Relaxed structures from a DFT study of the aqueous cleavage of the Si-N bond of SiH-NH at a corner of the cage Si4(NH)6, whose other corners bear H (a cluster model of silicon nitride) by water; 3 further explicit waters

They can include metastable forms and fragments. Learned potentials proposed many of the starting structures.

The reactants' complex (18 H, 6 N, 4 O and 4 Si atoms, singlet), relaxed in B3LYP-D4 in a continuum of water:
32
pbc="F F F"
N 1.6 1.631 0.115
Si 0.11 2.349 0.66
N -0.947 2.473 -0.717
Si -1.213 0.99 -1.594
N 0.345 0.319 -2.045
Si 1.462 0.116 -0.717
N 0.645 -0.97 0.394
Si -0.893 -0.403 0.989
N -0.591 1.149 1.733
N -1.876 -0.158 -0.449
O 2.486 -1.444 2.551
O -2.31 -2.749 -1.574
O 1.366 0.789 3.861
O -0.013 -2.351 -3.147
H 2.371 1.681 0.786
H 0.315 3.641 1.336
H -0.816 3.307 -1.296
H -2.073 1.203 -2.77
H 0.753 0.802 -2.853
H 2.761 -0.419 -1.152
H 0.577 -1.929 0.036
H -1.548 -1.34 1.915
H -1.4 1.486 2.264
H -2.852 0.066 -0.222
H 3.371 -1.301 2.184
H 1.869 -1.295 1.792
H -3.146 -2.721 -2.065
H -2.2 -1.835 -1.205
H 0.677 0.946 3.175
H 1.858 0.02 3.501
H -0.829 -2.617 -2.671
H 0.14 -1.436 -2.817

The products' complex (18 H, 6 N, 4 O and 4 Si atoms, singlet), relaxed in B3LYP-D4 in a continuum of water:
32
pbc="F F F"
N -1.257 -2.457 -1.042
Si -1.799 -1.324 0.147
N -1.612 0.246 -0.547
Si -0.891 0.773 -2.03
N 0.047 -0.552 -2.615
Si 0.27 -2.023 -1.734
N 1.283 -1.801 -0.345
Si 0.944 -1.831 1.344
N -0.75 -1.47 1.534
N 0.047 2.206 -1.738
O -1.086 1.148 2.702
O 0.128 2.986 1.006
O 2.496 1.644 1.116
O 1.952 -0.793 2.123
H -1.959 -2.788 -1.705
H -3.181 -1.602 0.588
H -1.854 1.025 0.07
H -1.915 1.2 -3.018
H 0.538 -0.425 -3.5
H 0.806 -3.035 -2.667
H 2.23 -1.487 -0.563
H 1.207 -3.125 2.013
H -1.177 -1.962 2.324
H -0.124 2.999 -2.358
H -0.625 1.183 3.554
H -0.898 0.245 2.347
H 1.056 2.08 -1.637
H -0.377 2.345 1.559
H 2.782 1.554 0.194
H 1.662 2.183 1.073
H 2.117 0.111 1.739
H -0.062 2.747 0.064

An intermediate (18 H, 6 N, 4 O and 4 Si atoms, singlet), relaxed in B3LYP-D4 in a continuum of water:
32
pbc="F F F"
N -2.529 0.365 -1.139
Si -1.702 1.518 -0.111
N -0.259 2.055 -0.937
Si 0.879 0.823 -1.244
N -0.034 -0.479 -2.232
Si -1.631 -1.065 -1.418
N -1.087 -1.785 0.02
Si 0.044 -0.918 1.105
N -1.108 0.612 1.219
N 1.286 0.023 0.206
O 2.403 1.961 2.04
O 1.222 -2.297 1.11
O -0.129 2.319 3.153
O 1.585 -2.845 -1.55
H -3.085 0.719 -1.92
H -2.588 2.659 0.191
H -0.371 2.776 -1.652
H 2.023 1.23 -2.072
H 0.591 -1.309 -2.299
H -2.243 -1.986 -2.387
H -0.843 -2.769 -0.104
H -0.098 -1.058 2.584
H -1.903 0.278 1.773
H 2.138 -0.531 0.102
H -0.208 -0.154 -3.193
H 2.063 1.307 1.385
H -0.542 3.18 2.99
H 0.979 -2.998 1.731
H 1.513 -2.731 -0.565
H -0.487 1.717 2.426
H 1.585 2.213 2.524
H 2.535 -2.829 -1.737

An intermediate (18 H, 6 N, 4 O and 4 Si atoms, singlet), relaxed in B3LYP-D4 in a continuum of water:
32
pbc="F F F"
N 0.329 -0.247 2.293
Si 0.98 -1.212 1.014
N -0.293 -2.313 0.502
Si -1.827 -1.634 0.132
N -2.349 -0.578 1.379
Si -1.133 0.593 1.863
N -0.708 1.453 0.433
Si -0.003 0.718 -1.124
N 1.313 -0.118 -0.295
N -1.546 -0.473 -1.268
O 0.987 3.553 1.228
O 0.715 -2.596 -3.098
O 3.166 1.883 0.65
O 0.585 0.082 -2.682
H 0.292 -0.722 3.198
H 2.181 -1.978 1.391
H 0.001 -3.112 -0.064
H -2.814 -2.636 -0.296
H -2.909 -1.008 2.119
H -1.65 1.411 2.976
H -1.465 2.083 0.151
H -0.121 2.065 -1.758
H 1.924 -0.564 -0.984
H -1.45 -0.998 -2.145
H 0.391 2.794 0.966
H 0.821 3.686 2.173
H -2.387 0.107 -1.388
H 0.907 -2.958 -2.22
H 2.569 1.164 0.331
H 2.526 2.576 0.926
H 0.278 0.595 -3.443
H 0.688 -1.614 -2.96

A reactant or product on its own (12 H, 6 N, 1 O and 4 Si atoms, singlet), relaxed in B3LYP-D4 in a continuum of water:
23
pbc="F F F"
N 0.329 -1.539 1.83
Si 1.554 -0.751 0.852
N 1.315 -1.185 -0.802
Si 0.339 -0.291 -1.93
N -1.36 -0.412 -1.615
Si -2.19 0.265 -0.26
O -2.27 -0.8 1.005
N -1.314 1.693 0.157
Si 0.387 1.94 -0.054
N 1.363 0.959 1
N 0.717 1.378 -1.66
H 0.353 -1.294 2.823
H 0.327 -2.561 1.772
H 2.909 -1.16 1.3
H 1.468 -2.174 -1.014
H 0.635 -0.767 -3.295
H -1.791 -1.268 -1.971
H -3.605 0.553 -0.566
H -1.371 -1.094 1.336
H -1.716 2.204 0.946
H 0.723 3.359 0.172
H 1.533 1.331 1.937
H 1.665 1.614 -1.964
